Relaxed crystal structures

EuCu4Al8 (I4/mmm), relaxed in r2SCAN:
{"group": "I4/mmm", "cell": {"a": 8.786, "c": 5.118}, "sites": [["Eu", "2a", 0, 0, 0], ["Cu", "8f", 0.25, 0.25, 0.25], ["Al", "8i", 0.3481, 0, 0], ["Al", "8j", 0.2785, 0.5, 0]]}

YRe4Al8 (I4/mmm), relaxed in r2SCAN:
{"group": "I4/mmm", "cell": {"a": 9.012, "c": 5.172}, "sites": [["Y", "2a", 0, 0, 0], ["Re", "8f", 0.25, 0.25, 0.25], ["Al", "8i", 0.3451, 0, 0], ["Al", "8j", 0.2847, 0.5, 0]]}

CaRe4Al8 (I4/mmm), relaxed in r2SCAN:
{"group": "I4/mmm", "cell": {"a": 9.037, "c": 5.193}, "sites": [["Ca", "2a", 0, 0, 0], ["Re", "8f", 0.25, 0.25, 0.25], ["Al", "8i", 0.3432, 0, 0], ["Al", "8j", 0.2757, 0.5, 0]]}

LaRe4Al8 (I4/mmm), relaxed in r2SCAN:
{"group": "I4/mmm", "cell": {"a": 9.109, "c": 5.194}, "sites": [["La", "2a", 0, 0, 0], ["Re", "8f", 0.25, 0.25, 0.25], ["Al", "8i", 0.3475, 0, 0], ["Al", "8j", 0.2793, 0.5, 0]]}

CaCr4Al8 (I4/mmm), relaxed in r2SCAN:
{"group": "I4/mmm", "cell": {"a": 9.069, "c": 5.236}, "sites": [["Ca", "2a", 0, 0, 0], ["Cr", "8f", 0.25, 0.25, 0.25], ["Al", "8i", 0.3477, 0, 0], ["Al", "8j", 0.2712, 0.5, 0]]}

ScRe4Al8 (I4/mmm), relaxed in r2SCAN:
{"group": "I4/mmm", "cell": {"a": 8.937, "c": 5.165}, "sites": [["Sc", "2a", 0, 0, 0], ["Re", "8f", 0.25, 0.25, 0.25], ["Al", "8i", 0.3415, 0, 0], ["Al", "8j", 0.2876, 0.5, 0]]}

CaAu4Al8 (I4/mmm), relaxed in r2SCAN:
{"group": "I4/mmm", "cell": {"a": 8.931, "c": 5.681}, "sites": [["Ca", "2a", 0, 0, 0], ["Au", "8f", 0.25, 0.25, 0.25], ["Al", "8i", 0.352, 0, 0], ["Al", "8j", 0.2823, 0.5, 0]]}

CaOs4Al8 (I4/mmm), relaxed in r2SCAN:
{"group": "I4/mmm", "cell": {"a": 8.891, "c": 5.198}, "sites": [["Ca", "2a", 0, 0, 0], ["Os", "8f", 0.25, 0.25, 0.25], ["Al", "8i", 0.3457, 0, 0], ["Al", "8j", 0.2807, 0.5, 0]]}

ScW4Al8 (I4/mmm), relaxed in r2SCAN:
{"group": "I4/mmm", "cell": {"a": 9.075, "c": 5.351}, "sites": [["Sc", "2a", 0, 0, 0], ["W", "8f", 0.25, 0.25, 0.25], ["Al", "8i", 0.3241, 0, 0], ["Al", "8j", 0.2783, 0.5, 0]]}
